Relaxed point defects in AgSbSiO5 (Pnna)

Each is one defect in a periodic cell, named by the atoms that it adds and removes. Nearby atoms may have rearranged, and its site needn't be the most stable one. Unless it was free, the lattice is the bulk crystal's, which may come from another functional.

One O vacancy (Ag16O79Sb16Si16, charge +2), loosely relaxed in r2SCAN:
127
Lattice="0 10.7609 -6.2761 0 10.7609 6.2761 12.7549 0 0" pbc="T T T"
Sb 0.018 10.768 -6.254
Sb 6.381 10.75 -6.235
Si 9.556 10.728 -5.822
O 4.477 10.628 -5.737
O 1.945 10.852 -5.736
O 12.566 9.379 -4.885
O 9.604 12.056 -4.873
O 6.594 12.182 -4.904
O 6.696 9.47 -4.774
O 9.497 9.454 -4.794
O 12.387 12.037 -4.802
Sb 8.083 8.05 -4.665
Si 0.799 8.108 -4.651
Si 5.582 13.441 -4.688
Ag 2.581 11.575 -3.679
O 1.861 8.362 -3.455
O 4.559 13.184 -3.455
Ag 4.758 9.564 -3.314
Sb 6.335 5.41 -3.098
Sb 12.724 5.433 -3.097
Sb 6.385 16.126 -3.112
Ag 11.012 9.98 -2.992
Ag 8.113 11.616 -2.944
O 10.781 13.231 -2.864
O 8.18 8.338 -2.755
O 8.292 15.948 -2.666
Si 3.147 5.365 -2.602
O 10.818 15.869 -2.641
Si 3.219 16.131 -2.612
O 8.233 5.343 -2.542
O 10.829 5.508 -2.541
O 0.214 3.955 -1.846
Si 11.226 14.363 -1.828
O 0.069 14.684 -1.841
O 6.209 17.552 -1.775
O 3.244 4.029 -1.658
O 6.14 6.825 -1.741
O 6.084 14.833 -1.656
O 0.23 17.403 -1.722
O 6.056 4.098 -1.649
O 3.058 6.627 -1.553
O 0.254 6.762 -1.648
Sb 1.715 8.082 -1.551
O 3.259 14.829 -1.626
O 3.071 17.413 -1.617
Sb 4.695 2.676 -1.54
Si 7.186 8.059 -1.515
O 0.43 9.688 -1.536
O 3.25 12.038 -1.483
Sb 4.685 13.445 -1.54
Sb 1.661 18.811 -1.516
Si 7.19 18.825 -1.52
O 3.169 9.424 -1.416
O 6.065 12.038 -1.443
O 6.166 9.312 -1.268
O 10.875 10.534 -0.599
O 8.284 10.85 -0.556
O 10.945 2.865 -0.501
Si 3.207 10.751 -0.476
O 10.51 14.259 -0.412
Ag 8.057 4.302 -0.294
Ag 10.939 6.415 -0.258
O 8.217 7.799 -0.288
O 8.207 18.559 -0.3
Ag 8.02 14.913 -0.161
Ag 11.177 17.383 -0.064
Sb 12.734 10.674 0.046
Sb 6.383 10.774 0.018
Ag 1.692 4.011 0.182
Ag 4.728 6.335 0.24
Ag 1.601 14.974 0.19
Ag 4.656 17.269 0.271
O 4.538 2.913 0.371
O 1.688 7.981 0.365
Si 9.589 10.751 0.394
O 4.564 13.676 0.372
O 1.758 18.496 0.382
O 4.468 10.695 0.549
O 1.903 10.921 0.521
O 12.511 12.509 0.56
O 9.782 12.09 1.284
O 6.658 12.226 1.327
Sb 11.028 2.672 1.442
Sb 11.037 13.577 1.417
O 9.642 4.122 1.473
O 12.501 9.449 1.506
O 6.692 9.503 1.506
O 9.475 9.532 1.49
O 12.449 4.094 1.609
Si 0.732 8.126 1.641
Sb 8.092 8.085 1.617
Si 5.606 13.457 1.587
O 12.37 15.013 1.596
O 6.714 6.683 1.73
O 9.462 17.373 1.695
O 6.627 17.473 1.733
O 6.563 3.958 1.803
O 9.569 6.724 1.781
O 12.49 6.838 1.813
O 6.565 14.745 1.836
O 9.559 14.733 1.938
O 12.49 17.671 1.919
O 1.981 5.234 2.605
Si 9.51 5.314 2.573
Ag 2.615 11.582 2.618
O 4.492 5.509 2.674
O 1.865 16.075 2.677
O 4.432 16.266 2.69
O 1.781 8.289 2.843
O 4.609 13.137 2.82
Si 9.53 16.132 2.763
Sb 0.118 5.371 3.049
Ag 4.726 9.525 2.978
O 11.337 12.919 3.23
Ag 7.865 11.455 3.3
O 8.195 8.395 3.523
Ag 10.529 10.065 3.531
Si 12.059 13.372 4.609
O 3.117 9.405 4.836
O 3.313 11.998 4.788
O 0.295 9.438 4.889
O 6.096 12.053 4.872
O 6.147 9.299 4.995
O 0.35 12.21 5.039
O 10.854 10.632 5.748
O 8.273 10.797 5.74
Si 3.213 10.716 5.797

One O vacancy (Ag16O79Sb16Si16, charge +1, atomic moments summing to 0.7 μB), loosely relaxed in r2SCAN:
127
Lattice="0 10.7609 -6.2761 0 10.7609 6.2761 12.7549 0 0" pbc="T T T"
Sb 0.032 10.79 -6.202
Sb 6.399 10.758 -6.229
Si 9.575 10.717 -5.793
O 4.496 10.638 -5.736
O 1.971 10.882 -5.721
O 6.617 12.197 -4.908
O 9.507 9.419 -4.797
O 12.642 9.415 -4.814
O 6.694 9.462 -4.776
O 9.623 12.031 -4.821
O 12.437 12.1 -4.779
Sb 8.075 8.038 -4.679
Si 5.587 13.444 -4.697
Si 0.852 8.115 -4.614
Ag 2.557 11.553 -3.631
O 1.971 8.272 -3.453
O 4.569 13.181 -3.463
Ag 4.702 9.47 -3.342
Sb 6.33 5.409 -3.1
Sb 12.729 5.421 -3.081
Sb 6.353 16.151 -3.126
Ag 10.957 9.648 -2.905
Ag 8.186 11.717 -2.893
O 8.199 8.317 -2.767
O 10.751 13.27 -2.84
O 8.261 15.975 -2.672
Si 3.15 5.336 -2.617
O 10.779 15.912 -2.644
Si 3.185 16.129 -2.62
O 8.223 5.36 -2.528
O 10.82 5.537 -2.524
O 0.184 3.909 -1.864
O 0.037 14.738 -1.86
O 6.129 6.842 -1.762
Si 11.194 14.421 -1.817
O 6.165 17.579 -1.794
O 3.245 3.998 -1.678
O 6.054 4.098 -1.654
O 3.243 14.814 -1.651
O 6.07 14.86 -1.665
O 0.192 17.45 -1.736
Sb 4.703 2.665 -1.55
O 0.338 6.619 -1.574
O 3.115 6.594 -1.554
O 0.299 9.372 -1.558
O 3.038 17.419 -1.641
Sb 1.738 8.022 -1.532
Si 7.189 8.062 -1.531
O 3.272 12.036 -1.47
O 6.093 12.069 -1.455
Sb 4.693 13.455 -1.546
Sb 1.64 18.831 -1.532
Si 7.171 18.834 -1.535
O 3.151 9.438 -1.424
O 6.185 9.328 -1.296
O 10.846 10.561 -0.664
O 8.296 10.859 -0.575
O 10.92 2.861 -0.463
Si 3.241 10.743 -0.452
O 10.494 14.297 -0.391
Ag 8.054 4.285 -0.3
Ag 11.001 6.505 -0.258
O 8.212 7.799 -0.3
O 8.174 18.54 -0.311
Sb 0.04 10.807 -0.182
Ag 8.012 14.954 -0.158
Sb 6.414 10.785 -0.004
Ag 11.26 17.269 0.015
Ag 1.639 4.115 0.134
Ag 1.494 14.415 0.135
Ag 4.698 6.434 0.262
Ag 4.623 17.27 0.262
O 4.545 2.895 0.36
O 1.78 7.898 0.396
Si 9.614 10.745 0.368
O 4.573 13.687 0.365
O 1.737 18.502 0.368
O 4.526 10.681 0.537
O 1.983 10.902 0.57
O 12.554 12.584 0.752
O 12.55 9.533 1.313
O 9.771 12.083 1.273
O 6.678 12.238 1.31
Sb 11.025 2.676 1.47
O 9.605 4.105 1.494
O 6.719 9.525 1.495
O 9.491 9.53 1.471
Sb 11.016 13.582 1.455
O 12.395 4.16 1.602
Sb 8.099 8.102 1.606
Si 0.735 8.218 1.584
Si 5.616 13.457 1.579
O 12.278 15.089 1.614
O 6.695 6.706 1.719
O 9.449 17.352 1.685
O 6.615 17.47 1.728
O 6.551 3.975 1.797
O 9.55 6.722 1.76
O 12.472 6.929 1.803
O 6.573 14.749 1.831
O 9.521 14.721 1.974
O 12.504 17.726 2.004
O 1.949 5.248 2.595
Si 9.477 5.323 2.562
O 4.461 5.51 2.665
Ag 2.48 11.529 2.675
O 1.862 16.036 2.684
O 4.432 16.244 2.669
O 1.73 8.397 2.844
O 4.63 13.122 2.812
Si 9.525 16.134 2.782
Sb 0.087 5.445 3.024
Ag 4.713 9.6 2.955
Ag 7.913 11.405 3.278
O 11.222 12.908 3.293
Ag 10.796 10.209 3.421
O 8.182 8.392 3.514
Si 12.015 13.352 4.634
O 3.328 11.976 4.769
O 3.124 9.395 4.858
O 0.298 9.476 4.921
O 6.123 12.058 4.87
O 6.153 9.327 4.981
O 0.325 12.2 5.043
O 10.878 10.637 5.792
Si 3.229 10.716 5.805
O 8.293 10.799 5.768

One Ag vacancy (Ag15O80Sb16Si16, charge -1), loosely relaxed in r2SCAN:
127
Lattice="0 10.7609 -6.2761 0 10.7609 6.2761 12.7549 0 0" pbc="T T T"
Si 9.566 10.761 -5.873
O 4.465 10.682 -5.842
O 1.912 10.838 -5.841
O 12.509 9.316 -5.03
O 6.623 12.206 -5.032
O 6.739 9.516 -4.878
O 9.49 9.461 -4.899
O 12.395 12.007 -4.879
O 9.643 12.062 -4.9
Ag 3.191 10.753 -3.596
O 1.729 8.445 -3.462
O 4.652 13.082 -3.462
Sb 6.404 5.393 -3.108
Ag 11.567 10.415 -3.063
Ag 7.561 11.107 -3.064
Sb 12.73 16.128 -3.108
O 8.111 8.431 -2.813
O 11.023 13.09 -2.813
Si 3.209 5.41 -2.667
Si 3.17 16.112 -2.667
O 8.315 5.284 -2.593
O 10.886 5.481 -2.624
O 8.248 16.037 -2.624
O 10.818 16.234 -2.591
O 0.271 3.951 -1.84
O 6.181 6.817 -1.778
O 0.2 14.701 -1.779
O 6.11 17.569 -1.839
O 6.091 4.099 -1.655
O 0.333 6.653 -1.699
O 3.114 6.72 -1.695
O 3.265 14.801 -1.697
O 6.048 14.869 -1.697
O 0.287 17.418 -1.653
Sb 4.669 2.716 -1.566
Si 11.979 2.723 -1.587
O 3.283 4.144 -1.632
Sb 1.682 8.093 -1.552
Si 7.151 8.11 -1.551
Si 11.983 13.409 -1.552
O 3.097 17.377 -1.632
Sb 1.708 18.804 -1.566
Si 7.155 18.798 -1.587
Sb 4.698 13.432 -1.549
O 0.282 9.453 -1.355
O 3.072 9.481 -1.408
O 3.308 12.045 -1.402
O 6.093 12.066 -1.358
O 6.149 9.346 -1.252
O 0.229 12.172 -1.253
O 10.86 10.672 -0.426
Si 3.188 10.762 -0.41
O 8.272 10.85 -0.426
O 10.997 3.054 -0.35
O 8.196 7.82 -0.347
O 10.939 13.701 -0.347
O 8.137 18.468 -0.349
Ag 8.117 4.405 -0.207
Ag 11.088 6.115 -0.179
Ag 8.04 15.405 -0.18
Ag 11.015 17.107 -0.207
Sb 0.002 10.761 0.079
Sb 6.376 10.756 0.079
Ag 1.663 4.543 0.206
Ag 4.664 6.45 0.201
Ag 1.72 15.062 0.199
Ag 4.722 16.96 0.2
O 4.546 2.93 0.352
O 1.767 7.733 0.352
O 4.61 13.788 0.353
O 1.829 18.59 0.351
Si 9.566 10.761 0.532
O 4.465 10.63 0.594
O 1.913 10.893 0.596
O 12.568 9.336 1.422
O 6.563 12.183 1.421
Sb 11.044 2.669 1.55
O 6.679 9.45 1.524
O 9.491 9.461 1.532
O 9.641 12.061 1.532
O 12.454 12.071 1.523
Si 5.595 2.669 1.552
O 9.47 6.627 1.645
Si 0.78 8.039 1.594
Sb 8.083 8.055 1.566
Si 5.598 13.481 1.594
Sb 11.05 13.466 1.566
O 9.662 14.893 1.643
Si 0.781 18.853 1.553
Sb 8.091 18.852 1.551
O 9.631 4.057 1.7
O 12.416 4.097 1.697
O 6.665 6.662 1.657
O 12.469 14.86 1.654
O 6.72 17.423 1.697
O 9.503 17.463 1.7
O 6.574 3.951 1.776
O 12.499 6.799 1.834
O 6.633 14.723 1.832
O 12.558 17.573 1.781
O 1.875 5.262 2.634
O 4.438 5.47 2.596
O 1.941 16.05 2.596
O 4.504 16.26 2.635
Si 9.544 5.361 2.679
Si 9.59 16.158 2.678
O 1.839 8.238 2.797
O 4.537 13.283 2.796
Ag 4.599 9.678 2.866
Ag 1.782 11.842 2.867
Sb 6.345 5.373 3.109
Sb 0.033 16.146 3.11
Ag 10.912 9.777 3.419
Ag 8.208 11.744 3.416
O 8.206 8.257 3.485
O 10.929 13.265 3.484
O 3.125 9.45 4.737
O 3.252 12.071 4.738
O 0.322 9.458 4.77
O 6.053 12.059 4.767
O 6.174 9.32 4.895
O 0.204 12.2 4.894
O 10.847 10.645 5.668
Si 3.188 10.76 5.712
O 8.285 10.876 5.669
Sb 0.003 10.759 6.211
Sb 6.375 10.761 6.21

One Si vacancy (Ag16O80Sb16Si15, charge -4), loosely relaxed in r2SCAN:
127
Lattice="0 10.7609 -6.2761 0 10.7609 6.2761 12.7549 0 0" pbc="T T T"
O 4.488 10.709 -5.881
Si 9.55 10.783 -5.93
O 1.915 10.862 -5.839
O 6.992 12.266 -5.359
O 12.488 9.357 -5.021
O 9.729 12.108 -5.021
O 6.634 9.458 -4.922
O 9.458 9.538 -4.873
O 12.476 12.057 -4.903
Sb 8.068 8.143 -4.724
Ag 2.725 12.118 -4.094
O 1.697 8.419 -3.479
O 4.414 13.173 -3.376
Ag 4.935 10.28 -3.302
Ag 6.933 12.31 -3.286
Sb 0.01 16.11 -3.069
Ag 11.345 10.336 -3.049
Sb 6.432 16.063 -3.03
Si 3.172 5.433 -2.758
O 8.127 8.357 -2.806
O 11.078 12.974 -2.815
O 8.276 5.295 -2.709
O 10.86 5.479 -2.699
Si 3.214 16.17 -2.568
O 10.879 16.285 -2.511
O 8.368 16.158 -2.388
O 0.27 3.968 -1.957
O 3.215 4.112 -1.841
O 6.038 4.058 -1.816
O 0.28 6.685 -1.763
O 3.09 6.719 -1.767
O 6.146 6.799 -1.821
O 0.201 14.667 -1.753
O 6.173 17.566 -1.764
Si 12 2.77 -1.609
Sb 1.678 8.077 -1.577
Si 7.142 8.069 -1.564
O 0.344 17.409 -1.636
O 3.144 17.497 -1.638
Si 7.181 18.828 -1.565
Si 11.991 13.37 -1.539
Sb 4.566 13.468 -1.523
O 3.183 14.93 -1.511
O 5.974 14.909 -1.47
O 0.263 9.452 -1.386
O 3.073 9.459 -1.395
O 6.128 9.324 -1.303
O 3.182 12.068 -1.263
O 6.003 12.068 -1.32
O 0.251 12.164 -1.192
Si 3.152 10.726 -0.378
O 10.837 10.662 -0.445
O 8.252 10.851 -0.425
O 10.913 13.648 -0.358
O 8.213 18.563 -0.35
O 11.098 3.178 -0.33
O 8.134 7.796 -0.325
Ag 10.767 17.17 -0.318
Ag 8.101 15.173 -0.209
Ag 11.373 5.796 -0.102
Ag 6.992 3.801 0.147
Sb 6.364 10.732 0.059
Sb 12.734 10.719 0.081
Ag 4.964 5.802 0.171
Ag 4.759 16.931 0.159
O 4.449 2.978 0.25
O 1.704 7.735 0.326
Ag 1.729 15.059 0.284
O 1.796 18.638 0.34
O 4.5 13.72 0.388
Si 9.544 10.74 0.523
O 4.458 10.593 0.596
O 1.88 10.767 0.649
Ag 2.741 4.001 0.98
O 12.483 9.291 1.405
O 6.552 12.181 1.385
O 6.696 9.448 1.5
O 9.483 9.429 1.499
O 9.634 12.041 1.525
O 12.431 12.037 1.527
Si 0.747 18.872 1.54
Sb 11.093 2.695 1.566
Si 0.747 8.03 1.582
Sb 8.066 8.003 1.593
Si 5.549 13.454 1.573
Sb 11.044 13.453 1.565
O 9.651 14.882 1.603
O 12.448 14.854 1.607
O 6.716 17.445 1.643
O 9.475 6.631 1.747
O 9.502 17.497 1.651
O 12.503 17.596 1.716
O 12.494 4.072 1.765
O 6.652 6.666 1.782
O 6.569 14.714 1.758
O 9.742 4.062 1.856
O 12.508 6.769 1.868
O 6.99 3.851 2.228
O 1.903 16.127 2.489
O 4.48 16.31 2.545
Si 9.564 16.176 2.614
O 1.929 5.28 2.704
O 4.503 5.432 2.743
Si 9.567 5.373 2.786
O 1.791 8.279 2.783
O 4.497 13.201 2.76
Ag 1.732 11.808 2.855
Ag 4.749 9.965 2.98
Sb 0.003 16.177 3.049
Sb 6.387 16.163 3.084
Ag 8.095 11.732 3.347
O 8.207 8.344 3.495
Ag 10.765 9.735 3.453
O 10.916 13.262 3.49
O 5.962 11.981 4.61
Sb 1.702 8.077 4.7
O 3.17 12.006 4.669
Sb 4.578 13.444 4.672
O 3.127 9.438 4.754
O 0.329 9.492 4.764
O 6.16 9.318 4.909
O 0.196 12.227 4.885
O 8.353 10.74 5.519
O 10.865 10.618 5.646
Si 3.2 10.751 5.707
Sb 6.418 10.825 6.168
Sb 12.752 10.785 6.202

One Si vacancy (Ag16O80Sb16Si15, charge -3, atomic moments summing to 0.9 μB), loosely relaxed in r2SCAN:
127
Lattice="0 10.7609 -6.2761 0 10.7609 6.2761 12.7549 0 0" pbc="T T T"
O 4.493 10.725 -5.852
Si 9.564 10.776 -5.928
O 1.921 10.869 -5.835
O 12.508 9.353 -5.038
O 9.714 12.108 -5.022
O 9.473 9.525 -4.887
O 6.68 9.564 -4.867
O 12.47 12.051 -4.909
Sb 8.069 8.156 -4.715
Ag 2.712 12.108 -4.077
O 6.939 14.53 -4.036
O 1.71 8.43 -3.479
O 4.433 13.142 -3.377
Ag 4.817 10.148 -3.275
Ag 6.818 12.268 -3.342
Ag 11.486 10.369 -3.054
Sb 0.016 16.111 -3.057
Sb 6.423 16.05 -3.021
Si 3.17 5.428 -2.763
O 8.132 8.36 -2.802
O 11.083 12.975 -2.817
O 8.274 5.309 -2.707
O 10.862 5.489 -2.715
Si 3.221 16.165 -2.579
O 10.88 16.284 -2.501
O 8.351 16.134 -2.411
O 0.264 3.97 -1.964
O 3.201 4.104 -1.852
O 6.039 4.07 -1.796
O 0.298 6.681 -1.775
O 3.105 6.712 -1.755
O 6.144 6.799 -1.806
O 6.142 17.565 -1.784
O 0.198 14.667 -1.743
Si 11.995 2.771 -1.613
Sb 1.684 8.076 -1.577
Si 7.146 8.07 -1.564
O 0.363 17.403 -1.623
O 3.163 17.489 -1.644
Si 7.144 18.828 -1.563
Si 11.988 13.368 -1.535
Sb 4.56 13.46 -1.518
O 3.197 14.926 -1.524
O 5.996 14.881 -1.49
O 0.281 9.454 -1.373
O 3.089 9.464 -1.407
O 6.128 9.327 -1.32
O 3.173 12.073 -1.25
O 6.007 12.057 -1.34
O 0.248 12.161 -1.187
Si 3.152 10.728 -0.373
O 10.841 10.652 -0.43
O 8.253 10.836 -0.429
O 10.901 13.641 -0.361
O 11.099 3.175 -0.328
O 8.137 7.79 -0.327
Ag 10.795 17.142 -0.295
O 8.165 18.577 -0.342
Ag 8.156 15.174 -0.223
Ag 11.512 5.762 -0.094
Ag 4.837 5.964 0.138
Sb 6.372 10.718 0.059
Sb 12.734 10.718 0.093
O 4.458 3.004 0.249
Ag 6.856 3.854 0.205
Ag 4.725 16.954 0.181
O 1.714 7.724 0.327
Ag 1.724 15.077 0.272
O 1.831 18.645 0.34
O 4.522 13.728 0.386
Si 9.542 10.734 0.527
O 4.464 10.593 0.591
O 1.883 10.757 0.655
O 6.934 1.596 0.904
Ag 2.73 4.025 0.952
O 12.499 9.29 1.418
O 6.561 12.172 1.379
O 6.665 9.402 1.485
O 9.464 9.432 1.516
O 9.628 12.041 1.525
O 12.428 12.038 1.536
Si 0.768 18.871 1.532
Sb 11.09 2.694 1.566
Si 0.765 8.032 1.591
Sb 8.067 7.99 1.586
Si 5.57 13.453 1.573
Sb 11.037 13.453 1.565
O 9.642 14.879 1.604
O 12.442 14.854 1.596
O 9.481 17.49 1.632
O 6.693 6.568 1.735
O 6.681 17.494 1.66
O 12.52 17.599 1.703
O 12.486 4.08 1.769
O 9.484 6.64 1.763
O 6.579 14.722 1.765
O 9.724 4.056 1.861
O 12.523 6.775 1.886
O 1.905 16.135 2.482
O 4.484 16.306 2.55
Si 9.56 16.179 2.61
O 1.934 5.273 2.698
O 4.506 5.415 2.714
Si 9.577 5.376 2.786
O 1.822 8.271 2.785
O 4.517 13.195 2.76
Ag 1.726 11.791 2.866
Ag 4.72 9.94 2.961
Sb 0 16.177 3.035
Sb 6.392 16.177 3.084
Ag 10.787 9.762 3.432
Ag 8.148 11.723 3.36
O 8.158 8.331 3.489
O 10.902 13.267 3.492
O 5.984 12.008 4.627
Sb 1.721 8.077 4.701
O 3.185 12.005 4.678
Sb 4.568 13.451 4.664
O 3.148 9.442 4.762
O 0.349 9.496 4.751
O 6.13 9.32 4.934
O 0.192 12.225 4.873
O 8.339 10.764 5.545
O 10.867 10.618 5.637
Si 3.209 10.753 5.717
Sb 0.006 10.783 6.19
Sb 6.411 10.842 6.162

One Sb vacancy (Ag16O80Sb15Si16, charge -5), loosely relaxed in r2SCAN:
127
Lattice="0 10.7609 -6.2761 0 10.7609 6.2761 12.7549 0 0" pbc="T T T"
Si 9.661 10.696 -5.936
O 4.513 10.593 -5.796
O 2.057 10.917 -5.433
O 12.523 9.124 -5.075
O 9.486 9.366 -4.998
O 6.653 9.403 -4.904
O 6.606 12.136 -4.859
O 9.777 11.927 -4.843
Sb 11.028 13.482 -4.684
Si 5.647 13.424 -4.632
O 12.635 12.512 -4.472
Ag 3.82 9.769 -3.779
O 1.861 8.287 -3.51
Ag 2.011 12.022 -3.458
Ag 12.269 10.529 -3.445
O 4.612 13.206 -3.414
Sb 0 5.38 -3.135
Sb 6.378 5.38 -3.138
O 8.136 8.339 -2.872
Ag 8.282 11.808 -2.905
O 8.289 5.298 -2.651
O 10.836 5.605 -2.735
O 10.659 13.243 -2.742
Si 3.195 16.123 -2.666
O 10.844 16.332 -2.651
Si 3.204 5.353 -2.596
O 8.276 16.116 -2.602
O 0.127 14.574 -1.971
O 6.072 17.631 -1.913
O 6.131 6.844 -1.846
O 0.002 4.127 -1.667
O 3.135 6.694 -1.664
O 0.286 6.751 -1.749
O 3.233 17.464 -1.718
O 3.37 4.129 -1.554
O 6.13 4.117 -1.64
Sb 1.707 8.074 -1.584
Si 7.138 8.111 -1.633
Si 11.82 13.401 -1.623
O 3.301 14.867 -1.624
O 6.094 14.915 -1.624
O 0.56 17.146 -1.571
Sb 4.706 2.702 -1.498
Si 11.906 2.73 -1.49
O 3.115 9.49 -1.522
O 3.303 12.096 -1.467
Sb 4.715 13.495 -1.5
O 6.172 9.385 -1.373
O 0.333 9.467 -1.434
O 0.079 12.142 -1.394
O 6.131 12.123 -1.402
Si 3.188 10.777 -0.514
O 8.295 10.88 -0.486
O 8.149 7.807 -0.409
O 10.854 10.616 -0.436
O 8.08 18.496 -0.422
Ag 11.191 18.873 -0.38
O 10.776 3.009 -0.33
Ag 8.208 4.212 -0.291
O 10.927 13.721 -0.318
Ag 8.081 15.353 -0.174
Ag 11.471 5.99 -0.082
Sb 0.002 10.761 -0.001
Sb 6.378 10.761 -0.001
Ag 1.266 15.535 0.08
Ag 4.668 6.191 0.177
O 1.837 7.807 0.318
Ag 4.558 17.304 0.281
O 1.976 18.506 0.329
Ag 1.566 2.651 0.377
O 4.672 3.019 0.419
O 1.903 10.907 0.435
O 4.609 13.717 0.405
O 4.461 10.641 0.485
Si 9.568 10.746 0.512
O 6.627 9.398 1.4
O 12.678 9.381 1.393
O 6.585 12.137 1.372
O 12.423 12.055 1.433
Sb 8.043 8.027 1.497
O 9.455 9.427 1.466
O 9.641 12.034 1.518
Si 0.849 18.788 1.49
Sb 8.05 18.817 1.497
O 12.193 4.376 1.564
O 6.662 6.608 1.618
O 9.456 6.653 1.617
Si 0.938 8.123 1.62
Si 5.619 13.411 1.63
Sb 11.05 13.45 1.584
O 6.625 17.403 1.638
O 9.386 17.391 1.553
O 9.521 4.055 1.715
O 9.623 14.828 1.665
O 12.75 17.395 1.673
O 6.626 14.678 1.845
O 12.471 14.771 1.756
O 6.682 3.89 1.906
O 12.631 6.948 1.963
O 1.911 5.189 2.645
O 4.479 5.407 2.596
Si 9.553 16.169 2.598
Si 9.561 5.397 2.662
O 2.096 8.28 2.742
O 1.918 15.919 2.739
O 4.467 16.222 2.652
Ag 4.461 9.715 2.9
O 4.621 13.184 2.869
Sb 0 5.38 3.134
Sb 6.377 5.38 3.134
O 8.147 8.312 3.412
Ag 0.491 10.993 3.442
Ag 10.744 9.507 3.457
O 10.895 13.232 3.51
Ag 8.932 11.759 3.777
O 0.121 9.011 4.47
Si 7.109 8.095 4.627
Sb 1.727 8.038 4.684
O 2.978 9.592 4.845
O 6.152 9.384 4.855
O 6.105 12.118 4.899
O 3.27 12.152 4.99
O 0.235 12.397 5.074
O 10.701 10.609 5.432
O 8.243 10.928 5.794
Si 3.095 10.826 5.934
Sb 6.377 10.761 6.273

One Sb vacancy (Ag16O80Sb15Si16, charge -4, atomic moments summing to 0.9 μB), loosely relaxed in r2SCAN:
127
Lattice="0 10.7609 -6.2761 0 10.7609 6.2761 12.7549 0 0" pbc="T T T"
Si 9.609 10.75 -5.916
O 4.528 10.614 -5.746
O 2.02 10.836 -5.529
O 9.464 9.393 -5.009
O 6.634 9.419 -4.86
O 6.652 12.15 -4.892
O 12.553 9.146 -4.846
O 9.674 11.98 -4.83
O 12.556 12.415 -4.69
Si 5.69 13.432 -4.658
Ag 2.628 11.694 -3.675
O 1.97 8.256 -3.492
Ag 4.541 9.468 -3.52
Ag 12.682 10.708 -3.389
O 4.666 13.192 -3.431
Sb -0.001 5.382 -3.13
Sb 6.377 5.38 -3.137
O 8.145 8.347 -2.863
Ag 8.284 11.84 -2.863
O 10.837 5.631 -2.764
O 10.699 13.239 -2.766
O 8.291 5.304 -2.669
Si 3.196 16.103 -2.662
O 10.846 16.321 -2.664
Si 3.204 5.331 -2.571
O 8.275 16.127 -2.604
O 0.134 14.593 -1.944
O 6.051 17.616 -1.901
O 0.301 6.762 -1.756
O 6.142 6.839 -1.831
O 6.154 4.081 -1.667
O 3.228 17.431 -1.695
O 12.692 4.136 -1.645
O 3.153 6.662 -1.619
Sb 1.745 8.061 -1.58
Si 7.149 8.107 -1.627
Si 11.82 13.424 -1.618
O 3.309 14.832 -1.646
O 6.116 14.901 -1.633
O 0.525 17.205 -1.593
Sb 1.765 18.794 -1.568
Sb 4.706 2.691 -1.511
Si 11.838 2.73 -1.544
O 3.367 4.098 -1.543
O 3.165 9.456 -1.487
O 3.362 12.049 -1.535
Sb 4.738 13.492 -1.515
O 6.158 9.384 -1.398
O 0.38 9.479 -1.443
O 0.035 12.127 -1.41
O 6.167 12.128 -1.397
Si 3.201 10.776 -0.523
O 8.291 10.848 -0.493
Ag 8.244 4.122 -0.356
O 8.156 7.846 -0.394
O 10.855 10.562 -0.402
O 8.051 18.518 -0.406
O 10.745 2.988 -0.35
O 10.911 13.725 -0.325
Ag 11.298 19.057 -0.284
Ag 8.134 15.259 -0.232
Ag 11.502 5.953 -0.087
Sb 0.002 10.763 0
Sb 6.378 10.762 -0.001
Ag 1.203 15.578 0.083
Ag 4.606 6.299 0.244
Ag 1.463 2.468 0.282
O 1.859 7.81 0.328
Ag 4.53 17.385 0.337
O 4.7 2.988 0.402
O 1.904 10.963 0.4
O 4.604 13.68 0.389
O 2.002 18.521 0.351
O 4.466 10.673 0.492
Si 9.558 10.746 0.52
O 6.594 9.396 1.395
O 12.723 9.398 1.41
O 12.378 12.046 1.443
O 6.599 12.139 1.396
Sb 8.02 8.03 1.509
O 9.399 9.471 1.531
O 9.593 12.066 1.483
O 9.386 17.419 1.543
Si 0.915 18.789 1.548
Sb 8.049 18.826 1.506
Sb 10.989 2.724 1.57
O 12.222 4.319 1.582
O 6.637 6.624 1.625
O 9.446 6.682 1.632
Si 0.939 8.102 1.615
Si 5.608 13.417 1.622
Sb 11.012 13.462 1.582
O 9.603 14.859 1.625
O 9.523 4.083 1.696
O 0.053 17.388 1.659
O 6.6 17.437 1.665
O 6.614 14.684 1.83
O 12.453 14.762 1.772
O 6.701 3.908 1.888
O 12.623 6.931 1.929
O 4.477 5.398 2.597
Si 9.55 16.19 2.576
O 1.908 5.204 2.655
Si 9.557 5.415 2.656
O 4.463 16.216 2.673
O 2.055 8.282 2.769
O 1.914 15.895 2.775
Ag 4.472 9.674 2.861
O 4.61 13.177 2.857
Sb -0.001 5.382 3.131
Sb 6.377 5.38 3.132
O 8.097 8.324 3.427
Ag 0.081 10.815 3.389
Ag 8.215 12.061 3.515
O 10.784 13.262 3.493
Ag 10.131 9.832 3.671
Si 7.068 8.086 4.65
O 0.205 9.112 4.693
O 3.088 9.531 4.834
O 0.206 12.378 4.846
O 6.112 9.372 4.885
O 6.124 12.101 4.852
O 3.294 12.119 4.995
O 10.74 10.687 5.525
O 8.232 10.909 5.741
Si 3.15 10.769 5.912
Sb 6.38 10.761 6.273
